Relaxed crystal structures

ScRh3 (Pm-3m), relaxed in r2SCAN:
{"group": "Pm-3m", "cell": {"a": 3.896}, "sites": [["Sc", "1a", 0, 0, 0], ["Rh", "3c", 0, 0.5, 0.5]]}

ScRh (Pm-3m), relaxed in r2SCAN:
{"group": "Pm-3m", "cell": {"a": 3.21}, "sites": [["Sc", "1a", 0, 0, 0], ["Rh", "1b", 0.5, 0.5, 0.5]]}

ScRu (Pm-3m), relaxed in r2SCAN:
{"group": "Pm-3m", "cell": {"a": 3.193}, "sites": [["Sc", "1a", 0, 0, 0], ["Ru", "1b", 0.5, 0.5, 0.5]]}

Sc8Ru5Si3 (Pm-3m), relaxed in r2SCAN:
{"group": "Pm-3m", "cell": {"a": 6.446}, "sites": [["Sc", "8g", 0.2453, 0.2453, 0.2453], ["Ru", "1a", 0, 0, 0], ["Ru", "1b", 0.5, 0.5, 0.5], ["Ru", "3d", 0.5, 0, 0], ["Si", "3c", 0, 0.5, 0.5]]}

Sc8Ru3Rh3Si2 (Pm-3m), relaxed in r2SCAN:
{"group": "Pm-3m", "cell": {"a": 6.439}, "sites": [["Sc", "8g", 0.2492, 0.2492, 0.2492], ["Si", "1a", 0, 0, 0], ["Si", "1b", 0.5, 0.5, 0.5], ["Ru", "3d", 0.5, 0, 0], ["Rh", "3c", 0, 0.5, 0.5]]}

Sc3Ti5Nb8 (Pm-3m), relaxed in r2SCAN:
{"group": "Pm-3m", "cell": {"a": 6.669}, "sites": [["Nb", "8g", 0.2353, 0.2353, 0.2353], ["Ti", "1a", 0, 0, 0], ["Ti", "1b", 0.5, 0.5, 0.5], ["Ti", "3d", 0.5, 0, 0], ["Sc", "3c", 0, 0.5, 0.5]]}

ScNi (Pm-3m), relaxed in r2SCAN:
{"group": "Pm-3m", "cell": {"a": 3.146}, "sites": [["Sc", "1a", 0, 0, 0], ["Ni", "1b", 0.5, 0.5, 0.5]]}

Sc8Ni2Ru3Rh3 (Pm-3m), relaxed in r2SCAN:
{"group": "Pm-3m", "cell": {"a": 6.377}, "sites": [["Sc", "8g", 0.2488, 0.2488, 0.2488], ["Ni", "1a", 0, 0, 0], ["Ni", "1b", 0.5, 0.5, 0.5], ["Ru", "3d", 0.5, 0, 0], ["Rh", "3c", 0, 0.5, 0.5]]}

Sc8Rh7 (Pm-3m), relaxed in PBE:
{"group": "Pm-3m", "cell": {"a": 6.447}, "sites": [["Sc", "8g", 0.2498, 0.2498, 0.2498], ["Rh", "1b", 0.5, 0.5, 0.5], ["Rh", "3d", 0.5, 0, 0], ["Rh", "3c", 0, 0.5, 0.5]]}

Sc8Ru4Rh3 (Pm-3m), relaxed in PBE:
{"group": "Pm-3m", "cell": {"a": 6.417}, "sites": [["Sc", "8g", 0.2502, 0.2502, 0.2502], ["Ru", "1b", 0.5, 0.5, 0.5], ["Ru", "3d", 0.5, 0, 0], ["Rh", "3c", 0, 0.5, 0.5]]}

Sc8Ru4Rh3 (Pm-3m), relaxed in r2SCAN:
{"group": "Pm-3m", "cell": {"a": 6.384}, "sites": [["Sc", "8g", 0.2504, 0.2504, 0.2504], ["Ru", "1b", 0.5, 0.5, 0.5], ["Ru", "3d", 0.5, 0, 0], ["Rh", "3c", 0, 0.5, 0.5]]}

Sc9Ru4Rh3 (Pm-3m), relaxed in r2SCAN:
{"group": "Pm-3m", "cell": {"a": 6.489}, "sites": [["Sc", "8g", 0.258, 0.258, 0.258], ["Sc", "1a", 0, 0, 0], ["Ru", "1b", 0.5, 0.5, 0.5], ["Ru", "3d", 0.5, 0, 0], ["Rh", "3c", 0, 0.5, 0.5]]}

Sc8Ru3Ir2 (Pm-3m), relaxed in PBE:
{"group": "Pm-3m", "cell": {"a": 6.388}, "sites": [["Sc", "8g", 0.2491, 0.2491, 0.2491], ["Ir", "1a", 0, 0, 0], ["Ir", "1b", 0.5, 0.5, 0.5], ["Ru", "3d", 0.5, 0, 0]]}

Sc8Rh7 (Pm-3m), relaxed in r2SCAN:
{"group": "Pm-3m", "cell": {"a": 6.41}, "sites": [["Sc", "8g", 0.2498, 0.2498, 0.2498], ["Rh", "1b", 0.5, 0.5, 0.5], ["Rh", "3d", 0.5, 0, 0], ["Rh", "3c", 0, 0.5, 0.5]]}

Sc8Ru3Rh4 (Pm-3m), relaxed in r2SCAN:
{"group": "Pm-3m", "cell": {"a": 6.387}, "sites": [["Sc", "8g", 0.2489, 0.2489, 0.2489], ["Rh", "1b", 0.5, 0.5, 0.5], ["Ru", "3d", 0.5, 0, 0], ["Rh", "3c", 0, 0.5, 0.5]]}
